Relaxed crystal structures

NiZrF7 (Cc), relaxed in r2SCAN+U+rVV10:
{"group": "Cc", "cell": {"a": 5.337, "b": 8.471, "c": 9.762, "beta": 93.43}, "sites": [["Ni", "4a", 0, 0.1495, 0], ["Zr", "4a", 0.0185, 0.4976, 0.7412], ["F", "4a", 0.1256, 0.3424, 0.0957], ["F", "4a", 0.1645, 0.0165, 0.1542], ["F", "4a", 0.1933, 0.3531, 0.6096], ["F", "4a", 0.2967, 0.0664, 0.9183], ["F", "4a", 0.3146, 0.4999, 0.8777], ["F", "4a", 0.4455, 0.2095, 0.3367], ["F", "4a", 0.4822, 0.2265, 0.818]]}

NiZrF7 (P21), relaxed in r2SCAN+U+rVV10:
{"group": "P2_1", "cell": {"a": 5.484, "b": 5.284, "c": 7.675, "beta": 102.88}, "sites": [["Zr", "2a", 0.1612, 0.25, 0.1982], ["Ni", "2a", 0.314, 0.2568, 0.7271], ["F", "2a", 0.9369, 0.4444, 0.9874], ["F", "2a", 0.8861, 0.4663, 0.2945], ["F", "2a", -0.0238, 0.9756, 0.3087], ["F", "2a", 0.3716, 0.5701, 0.2423], ["F", "2a", 0.4877, 0.0527, 0.2619], ["F", "2a", 0.3623, 0.2799, 0.9726], ["F", "2a", 0.2935, 0.2691, 0.4824]]}

NiZrF7 (P21), relaxed in r2SCAN+U+rVV10:
{"group": "P2_1", "cell": {"a": 8.354, "b": 5.192, "c": 10.406, "beta": 107.27}, "sites": [["Ni", "2a", 0.5189, 0.2323, 0.7972], ["Ni", "2a", 0.0247, 0.2568, 0.2847], ["Zr", "2a", 0.1735, 0.2463, 0.9825], ["Zr", "2a", 0.6831, 0.2611, 0.4833], ["F", "2a", 0.9386, 0.3931, 0.975], ["F", "2a", 0.5424, 0.5825, 0.5183], ["F", "2a", 0.672, 0.2583, 0.7138], ["F", "2a", 0.365, 0.1911, 0.8847], ["F", "2a", 0.4484, 0.9333, 0.7107], ["F", "2a", 0.373, 0.4149, 0.6724], ["F", "2a", 0.6543, 0.0545, 0.9325], ["F", "2a", 0.5926, 0.5151, 0.8916], ["F", "2a", 0.1855, 0.2662, 0.1797], ["F", "2a", 0.8514, 0.2748, 0.3818], ["F", "2a", 0.8622, 1.0498, 0.1468], ["F", "2a", 0.9407, 0.5806, 0.1953], ["F", "2a", 0.1323, -0.0432, 0.3911], ["F", "2a", 0.1962, 0.4519, 0.4281]]}

NiZrF7 (P21/c), relaxed in r2SCAN+U+rVV10:
{"group": "P2_1/c", "cell": {"a": 7.523, "b": 5.322, "c": 10.996, "beta": 103.59}, "sites": [["Ni", "4e", 0.2336, 0.2406, 0.4078], ["Zr", "4e", 0.3017, 0.7493, 0.6694], ["F", "4e", 0.0115, 0.7206, 0.1147], ["F", "4e", 0.2045, 0.071, 0.7686], ["F", "4e", 0.2259, 0.5811, 0.8126], ["F", "4e", 0.2221, 0.5374, 0.5158], ["F", "4e", 0.2591, 0.0576, 0.5517], ["F", "4e", 0.4723, 0.0789, 0.2186], ["F", "4e", 0.477, 0.2507, 0.4374]]}
